Relaxed structures: C2/m Al2O3(100) on R-3m B6O(10-11)

3 cells of Al2O3(100) on 2 of B6O(10-11), with [001] along [1-210]; the film is strained by +0.4% and −4.2% in the plane and +2.3% along its normal. The learned potential PET-MAD placed the film on the substrate, for up to three pairs of terminations. DFT then relaxed up to 6 Å on each side of the interface, with the rest of the substrate held and the rest of the film rigid, and the same atoms of each slab alone.

The interface (48 Al, 96 B and 88 O atoms), relaxed in r2SCAN+rVV10:
232
Lattice="-2.8132 4.5773 0 -7.4477 -4.5773 0 0 0 53.76" pbc="T T F"
O -9.608 0.4 7.226
O -4.478 0.4 7.226
B -7.518 -1.468 7.538
B -2.387 -1.468 7.538
B -6.569 2.268 7.531
B -1.438 2.268 7.531
B -7.421 -3.157 7.945
B -8.981 -0.62 7.944
B -3.85 -0.62 7.944
B -5.104 1.421 7.945
B -6.461 -1.87 8.83
B -4.801 -1.899 8.842
B -7.401 -0.343 8.83
B -2.271 -0.343 8.83
B -6.676 1.151 8.841
B -1.545 1.151 8.841
B -4.144 2.707 8.83
B -2.483 2.679 8.842
B -7.471 -3.1 9.715
B -8.954 -0.689 9.716
B -3.823 -0.689 9.716
B -5.154 1.477 9.715
B -7.457 -1.43 10.235
B -2.327 -1.43 10.235
B -3.848 -2.364 10.271
B -1.53 2.213 10.271
O -9.581 0.417 10.482
O -4.45 0.417 10.482
O -6.816 -1.036 11.524
O -1.685 -1.036 11.524
B -4.589 -2.821 11.718
B -2.272 1.757 11.718
B -6.129 -3.767 11.76
B -3.811 0.811 11.76
B -6.107 -2.096 12.292
B -7.442 0.076 12.292
B -2.311 0.076 12.292
B -3.789 2.481 12.292
B -7.1 -3.319 13.179
B -4.589 -1.776 13.159
B -8.981 -0.258 13.179
B -3.85 -0.258 13.179
B -6.47 1.285 13.159
B -4.782 1.258 13.179
B -1.34 1.285 13.159
B -2.272 2.801 13.159
B -6.129 -2.11 14.046
B -7.463 0.062 14.046
B -2.333 0.062 14.046
B -3.811 2.468 14.046
B -6.168 -3.791 14.62
B -4.628 -2.845 14.578
B -3.85 0.787 14.62
B -2.311 1.733 14.578
O -6.754 -0.998 14.814
O -1.624 -0.998 14.814
O -4.003 -2.46 15.874
O -1.685 2.117 15.874
B -6.906 -4.245 16.068
B -6.129 -0.613 16.11
B -0.998 -0.613 16.11
B -4.589 0.333 16.068
B -4.628 -1.348 16.642
B -6.107 1.057 16.642
B -0.976 1.057 16.642
B -2.311 3.229 16.642
B -6.906 -3.2 17.509
B -6.168 -1.682 17.529
B -7.1 -0.166 17.529
B -1.969 -0.166 17.529
B -8.788 -0.139 17.509
B -3.657 -0.139 17.509
B -4.589 1.377 17.509
B -3.85 2.895 17.529
B -4.65 -1.362 18.396
B -6.129 1.044 18.396
B -0.998 1.044 18.396
B -2.333 3.215 18.396
B -6.945 -4.269 18.928
B -4.628 0.309 18.928
B -6.168 -0.638 18.97
B -1.037 -0.638 18.97
O -3.941 -2.422 19.164
O -1.624 2.155 19.164
O -6.348 -3.878 20.241
O -3.983 0.718 20.196
B -3.3 -2.027 20.427
B -6.917 -1.107 20.412
B -1.76 -1.064 20.447
B -8.476 -2.046 20.485
B -6.981 -2.773 21.038
B -8.424 -0.365 20.959
B -3.313 -0.369 20.951
B -4.606 1.827 20.989
B -4.314 -1.638 21.799
B -6.879 -0.042 21.803
B -6.167 1.472 21.793
B -5.982 -1.556 21.862
B -1.834 -0.022 21.905
B -1.974 3.022 21.915
B -1.069 1.491 21.973
B -3.668 3.057 21.959
B -3.452 -0.4 22.657
B -8.4 -0.312 22.652
B -4.667 1.739 22.732
B -6.916 -2.765 22.824
B -6.175 2.476 23.196
B -2.019 -1.061 23.298
B -6.917 -1.003 23.302
B -8.454 -1.93 23.358
O -4.121 0.588 23.404
O -8.945 0.747 23.434
O -6.684 -0.383 24.747
O -9.033 -1.811 24.824
O -2.088 -0.507 24.765
Al -8.464 0.321 25.214
Al -6.033 1.799 25.152
O -7.383 -4.152 25.442
O -5.012 -2.654 25.437
O -4.192 1.783 25.417
Al -3.389 3.347 25.422
Al -3.304 0.357 25.806
Al -8.261 -2.863 26.123
Al -5.805 -1.301 26.068
O -4.496 -0.467 26.875
O -2.124 1.01 27.016
O -7.067 -2.003 27.065
O -8.346 0.095 27.11
O -5.952 1.716 27.077
O -3.393 3.289 27.217
Al -4.697 2.477 28.038
Al -9.621 -0.503 28.144
Al -7.192 1.002 28.054
O -5.153 -2.298 28.909
Al -6.987 -2.092 28.947
O -2.662 -0.826 28.925
Al -4.478 -0.582 28.897
Al -2.024 0.911 28.915
O -7.622 -3.817 28.963
O -8.904 -1.758 29.13
O -6.414 -0.21 29.089
O -3.948 1.273 29.091
O -7.067 -1.963 30.869
O -4.584 -0.437 30.869
O -2.102 1.088 30.869
Al -9.005 -1.601 31.035
Al -6.522 -0.075 31.035
O -8.358 0.129 31.027
Al -4.04 1.45 31.035
O -5.876 1.655 31.027
O -3.393 3.181 31.027
Al -6.323 -3.186 31.911
Al -3.841 -1.66 31.911
Al -1.358 -0.135 31.911
O -7.582 -3.92 32.891
O -5.099 -2.394 32.891
O -8.928 -1.715 32.914
O -2.617 -0.869 32.891
O -6.446 -0.189 32.914
O -3.963 1.336 32.914
Al -7.705 -0.923 33.895
Al -5.222 0.603 33.895
Al -2.74 2.129 33.895
Al -7.507 -4.035 34.77
Al -5.024 -2.509 34.77
Al -2.542 -0.984 34.77
O -8.484 0.338 34.779
O -6.001 1.864 34.779
O -3.519 3.39 34.779
O -6.959 -2.146 34.936
O -4.477 -0.62 34.936
O -1.994 0.905 34.936
O -7.594 -3.889 36.702
O -5.111 -2.363 36.702
O -2.629 -0.837 36.702
Al -7.049 -2.001 36.868
O -8.885 -1.796 36.859
Al -4.566 -0.475 36.868
O -6.402 -0.271 36.859
Al -2.084 1.05 36.868
O -3.92 1.255 36.859
Al -9.663 -0.535 37.744
Al -7.181 0.991 37.744
Al -4.698 2.517 37.744
O -6.972 -2.115 38.747
O -4.49 -0.589 38.747
O -8.439 0.257 38.724
O -2.007 0.937 38.747
O -5.957 1.783 38.724
O -3.474 3.309 38.724
Al -8.232 -2.849 39.727
Al -5.749 -1.323 39.727
Al -3.266 0.203 39.727
O -9.01 -1.588 40.612
O -6.528 -0.062 40.612
Al -8.364 0.142 40.602
O -4.045 1.464 40.612
Al -5.882 1.668 40.602
Al -3.399 3.194 40.602
O -7.486 -4.072 40.768
O -5.003 -2.546 40.768
O -2.521 -1.02 40.768
O -8.463 0.301 42.527
O -5.981 1.827 42.527
O -3.498 3.353 42.527
Al -7.582 -3.918 42.718
Al -5.1 -2.392 42.718
O -6.932 -2.194 42.661
Al -2.617 -0.866 42.718
O -4.449 -0.668 42.661
O -1.967 0.858 42.661
Al -7.709 -0.928 43.529
Al -5.227 0.598 43.529
Al -2.744 2.123 43.529
O -8.965 -1.666 44.492
O -6.483 -0.141 44.492
O -4 1.385 44.492
O -7.531 -3.998 44.621
O -5.049 -2.472 44.621
O -2.566 -0.946 44.621
Al -6.3 -3.218 45.637
Al -3.818 -1.692 45.637
Al -1.335 -0.166 45.637
Al -8.955 -1.683 46.321
Al -6.472 -0.157 46.321
Al -3.99 1.369 46.321
O -7.089 -1.936 46.543
O -4.607 -0.41 46.543
O -2.124 1.115 46.543
O -8.334 0.089 46.568
O -5.851 1.615 46.568
O -3.369 3.14 46.568

The strained slab of C2/m Al2O3(100) alone (48 Al and 72 O atoms), relaxed in r2SCAN+rVV10:
120
Lattice="-2.8132 4.5773 0 -7.4477 -4.5773 0 0 0 34.56" pbc="T T F"
O -9.003 -1.54 6.528
O -6.52 -0.014 6.528
O -4.038 1.512 6.528
O -7.437 -4.087 6.552
O -4.955 -2.562 6.552
O -2.472 -1.036 6.552
Al -8.383 0.235 6.771
Al -5.901 1.761 6.771
Al -3.418 3.287 6.771
Al -8.223 -2.808 7.458
Al -5.74 -1.282 7.458
Al -3.258 0.243 7.458
O -6.992 -2.028 8.47
O -4.509 -0.503 8.47
O -2.027 1.023 8.47
O -8.372 0.218 8.597
O -5.89 1.744 8.597
O -3.407 3.269 8.597
Al -9.629 -0.521 9.559
Al -7.146 1.005 9.559
Al -4.663 2.531 9.559
O -7.592 -3.834 10.424
O -5.11 -2.308 10.424
Al -6.943 -2.108 10.379
O -2.627 -0.782 10.424
Al -4.46 -0.583 10.379
Al -1.978 0.943 10.379
O -8.874 -1.75 10.562
O -6.391 -0.224 10.562
O -3.909 1.302 10.562
O -7.038 -1.952 12.33
O -4.555 -0.427 12.33
O -2.073 1.099 12.33
Al -8.976 -1.59 12.497
Al -6.493 -0.065 12.497
O -8.329 0.14 12.488
Al -4.011 1.461 12.497
O -5.847 1.666 12.488
O -3.364 3.192 12.488
Al -6.294 -3.175 13.372
Al -3.812 -1.65 13.372
Al -1.329 -0.124 13.372
O -7.553 -3.91 14.352
O -5.07 -2.384 14.352
O -8.899 -1.704 14.376
O -2.588 -0.858 14.352
O -6.417 -0.179 14.376
O -3.934 1.347 14.376
Al -7.676 -0.912 15.356
Al -5.193 0.614 15.356
Al -2.711 2.139 15.356
Al -7.478 -4.024 16.231
Al -4.995 -2.499 16.231
Al -2.513 -0.973 16.231
O -8.455 0.349 16.241
O -5.972 1.875 16.241
O -3.49 3.4 16.241
O -6.93 -2.136 16.397
O -4.448 -0.61 16.397
O -1.965 0.916 16.397
O -7.565 -3.878 18.163
O -5.082 -2.352 18.163
O -2.599 -0.827 18.163
Al -7.02 -1.99 18.329
O -8.856 -1.786 18.321
Al -4.537 -0.465 18.329
O -6.373 -0.26 18.321
Al -2.055 1.061 18.329
O -3.891 1.266 18.321
Al -9.634 -0.524 19.205
Al -7.152 1.002 19.205
Al -4.669 2.528 19.205
O -6.943 -2.104 20.208
O -4.461 -0.578 20.208
O -8.41 0.268 20.185
O -1.978 0.947 20.208
O -5.928 1.794 20.185
O -3.445 3.319 20.185
Al -8.202 -2.838 21.189
Al -5.72 -1.312 21.189
Al -3.237 0.214 21.189
O -8.981 -1.577 22.073
O -6.499 -0.051 22.073
Al -8.335 0.153 22.064
O -4.016 1.475 22.073
Al -5.853 1.679 22.064
Al -3.37 3.204 22.064
O -7.457 -4.061 22.23
O -4.974 -2.536 22.23
O -2.492 -1.01 22.23
O -8.434 0.312 23.988
O -5.952 1.838 23.988
O -3.469 3.364 23.988
O -6.903 -2.183 24.123
O -4.42 -0.657 24.123
O -1.938 0.869 24.123
Al -7.553 -3.907 24.179
Al -5.071 -2.381 24.179
Al -2.588 -0.856 24.179
Al -7.68 -0.917 24.99
Al -5.198 0.608 24.99
Al -2.715 2.134 24.99
O -8.936 -1.656 25.953
O -6.454 -0.13 25.953
O -3.971 1.396 25.953
O -7.502 -3.987 26.083
O -5.02 -2.461 26.083
O -2.537 -0.935 26.083
Al -6.271 -3.207 27.099
Al -3.789 -1.681 27.099
Al -1.306 -0.155 27.099
Al -8.926 -1.672 27.782
Al -6.443 -0.146 27.782
Al -3.961 1.379 27.782
O -7.06 -1.926 28.004
O -4.578 -0.4 28.004
O -8.305 0.1 28.029
O -2.095 1.126 28.004
O -5.822 1.626 28.029
O -3.34 3.151 28.029
